Relaxed crystal structures

CaSiO3 (C2/c), relaxed in r2SCAN+rVV10:
{"group": "C2/c", "cell": {"a": 6.791, "b": 11.784, "c": 19.562, "beta": 90.63}, "sites": [["Ca", "4a", 0, 0, 0], ["Ca", "4e", 0, 0.0034, 0.25], ["Ca", "4e", 0, 0.3292, 0.25], ["Ca", "4e", 0, 0.6587, 0.25], ["Ca", "8f", 0.0094, 0.3351, 0.5005], ["Si", "8f", 0.0942, 0.1701, 0.6278], ["Si", "8f", 0.2011, 0.2022, 0.1223], ["Si", "8f", 0.206, 0.4621, 0.1249], ["O", "8f", 0.0512, 0.0567, 0.8741], ["O", "8f", 0.0555, 0.2819, 0.8748], ["O", "8f", 0.1083, 0.3328, 0.1238], ["O", "8f", 0.1447, 0.1485, 0.1938], ["O", "8f", 0.1525, 0.1547, 0.0476], ["O", "8f", 0.1542, 0.4871, 0.6976], ["O", "8f", 0.1574, 0.4846, 0.5522], ["O", "8f", 0.191, 0.1718, 0.7025], ["O", "8f", 0.202, 0.1702, 0.5563]]}

SrCa3Mg4Si8O24 (P2), relaxed in r2SCAN+rVV10:
{"group": "P2", "cell": {"a": 5.247, "b": 8.945, "c": 9.75, "beta": 105.73}, "sites": [["Sr", "1a", 0, -0.0004, 0], ["Ca", "1b", 0, 0.892, 0.5], ["Ca", "1c", 0.5, 0.3928, 0], ["Ca", "1d", 0.5, 0.4956, 0.5], ["Mg", "1a", 0, 0.6009, 0], ["Mg", "1b", 0, 0.2859, 0.5], ["Mg", "1c", 0.5, 0.7819, 0], ["Mg", "1d", 0.5, 0.1023, 0.5], ["Si", "2e", 0.1893, 0.2901, 0.2155], ["Si", "2e", 0.1927, 0.5998, 0.7126], ["Si", "2e", 0.3083, 0.785, 0.2869], ["Si", "2e", 0.3128, 0.1017, 0.783], ["O", "2e", 0.1076, 0.6744, 0.3522], ["O", "2e", 0.1122, 0.2148, 0.8465], ["O", "2e", 0.2051, 0.4447, 0.1384], ["O", "2e", 0.2092, 0.4433, 0.6382], ["O", "2e", 0.2244, 0.107, 0.6126], ["O", "2e", 0.2257, 0.7731, 0.1168], ["O", "2e", 0.2771, 0.6057, 0.8834], ["O", "2e", 0.2764, 0.2829, 0.3858], ["O", "2e", 0.2899, 0.9431, 0.3592], ["O", "2e", 0.308, 0.9437, 0.8566], ["O", "2e", 0.3911, 0.7115, 0.6469], ["O", "2e", 0.3906, 0.1795, 0.1516]]}

Ti2Si2O7 (C2/m), relaxed in r2SCAN+rVV10:
{"group": "C2/m", "cell": {"a": 6.418, "b": 8.34, "c": 4.62, "beta": 102.84}, "sites": [["Ti", "4g", 0, 0.3089, 0], ["Si", "4i", 0.2265, 0, 0.4084], ["O", "2c", 0, 0, 0.5], ["O", "4i", 0.3971, 0, 0.7264], ["O", "8j", 0.2361, 0.1602, 0.2085]]}
